Relaxed crystal structures

U2Ru5B4 (Pbam), relaxed in r2SCAN:
{"group": "Pbam", "cell": {"a": 8.886, "b": 10.452, "c": 2.981}, "sites": [["U", "4g", 0.1743, 0.1821, 0], ["Ru", "2b", 0, 0, 0.5], ["Ru", "4h", 0.0768, 0.7401, 0.5], ["Ru", "4h", 0.1615, 0.4691, 0.5], ["B", "4g", 0.0204, 0.5863, 0], ["B", "4g", 0.1485, 0.9005, 0]]}

Pa2Ru5B4 (Fmmm), relaxed in r2SCAN:
{"group": "Fmmm", "cell": {"a": 5.476, "b": 9.37, "c": 11.611}, "sites": [["Pa", "8i", 0, 0, 0.1351], ["Ru", "4b", 0, 0, 0.5], ["Ru", "8e", 0.25, 0.25, 0], ["Ru", "8f", 0.25, 0.25, 0.25], ["B", "16m", 0, 0.3392, 0.1311]]}

La2Rh5B4 (Fmmm), relaxed in r2SCAN:
{"group": "Fmmm", "cell": {"a": 5.52, "b": 10.048, "c": 11.31}, "sites": [["La", "8i", 0, 0, 0.1429], ["Rh", "4b", 0, 0, 0.5], ["Rh", "8e", 0.25, 0.25, 0], ["Rh", "8f", 0.25, 0.25, 0.25], ["B", "16m", 0, 0.3374, 0.1293]]}

Th2Ru5B4 (Fmmm), relaxed in r2SCAN:
{"group": "Fmmm", "cell": {"a": 5.542, "b": 9.588, "c": 11.687}, "sites": [["Th", "8i", 0, 0, 0.1401], ["Ru", "4b", 0, 0, 0.5], ["Ru", "8e", 0.25, 0.25, 0], ["Ru", "8f", 0.25, 0.25, 0.25], ["B", "16m", 0, 0.3349, 0.1298]]}

Th2Ir5B4 (Fmmm), relaxed in r2SCAN:
{"group": "Fmmm", "cell": {"a": 5.527, "b": 9.981, "c": 11.439}, "sites": [["Th", "8i", 0, 0, 0.1422], ["Ir", "4b", 0, 0, 0.5], ["Ir", "8e", 0.25, 0.25, 0], ["Ir", "8f", 0.25, 0.25, 0.25], ["B", "16m", 0, 0.3443, 0.133]]}

U2Co5B4 (Fmmm), relaxed in r2SCAN:
{"group": "Fmmm", "cell": {"a": 5.057, "b": 9.078, "c": 10.557}, "sites": [["U", "8i", 0, 0, 0.124], ["Co", "4b", 0, 0, 0.5], ["Co", "8e", 0.25, 0.25, 0], ["Co", "8f", 0.25, 0.25, 0.25], ["B", "16m", 0, 0.3462, 0.1345]]}

Th2Rh5B4 (Fmmm), relaxed in r2SCAN:
{"group": "Fmmm", "cell": {"a": 5.47, "b": 9.929, "c": 11.418}, "sites": [["Th", "8i", 0, 0, 0.1442], ["Rh", "4b", 0, 0, 0.5], ["Rh", "8e", 0.25, 0.25, 0], ["Rh", "8f", 0.25, 0.25, 0.25], ["B", "16m", 0, 0.3438, 0.1327]]}

Ta2Ru5B4 (Pbam), relaxed in r2SCAN:
{"group": "Pbam", "cell": {"a": 8.941, "b": 9.682, "c": 2.918}, "sites": [["Ta", "4g", 0.1708, 0.1817, 0], ["Ru", "2b", 0, 0, 0.5], ["Ru", "4h", 0.0803, 0.7321, 0.5], ["Ru", "4h", 0.1907, 0.441, 0.5], ["B", "4g", 0.0289, 0.5802, 0], ["B", "4g", 0.1437, 0.8977, 0]]}
